Relaxed crystal structures

Sc4BiS2 (P63/mmc), relaxed in r2SCAN+rVV10:
{"group": "P6_3/mmc", "cell": {"a": 3.691, "c": 25.039}, "sites": [["Sc", "4f", "1/3", "2/3", 0.1662], ["Sc", "4f", "1/3", "2/3", 0.5516], ["S", "4e", 0, 0, 0.1102], ["Bi", "2d", "1/3", "2/3", 0.75]]}

Sc4SeS4 (Cm), relaxed in r2SCAN+rVV10:
{"group": "Cm", "cell": {"a": 12.209, "b": 3.681, "c": 9.045, "beta": 119.15}, "sites": [["Sc", "2a", 0.203, 0, 0.305], ["Sc", "2a", 0.7963, 0, 0.6966], ["Sc", "2a", 0.4084, 0, 0.1125], ["Sc", "2a", 0.6052, 0, 0.9062], ["S", "2a", 0.0023, 0, 0.0031], ["S", "2a", 0.208, 0, 0.8123], ["S", "2a", 0.8027, 0, 0.2022], ["Se", "2a", 0.4076, 0, 0.6013], ["S", "2a", 0.606, 0, 0.4012]]}

BiSc6S4 (P63/mmc), relaxed in r2SCAN+rVV10:
{"group": "P6_3/mmc", "cell": {"a": 3.714, "c": 36.58}, "sites": [["Sc", "4f", "1/3", "2/3", 0.5357], ["Sc", "4f", "1/3", "2/3", 0.1157], ["Sc", "4e", 0, 0, 0.1946], ["S", "4e", 0, 0, 0.075], ["S", "4f", "1/3", "2/3", 0.6562], ["Bi", "2c", "1/3", "2/3", 0.25]]}
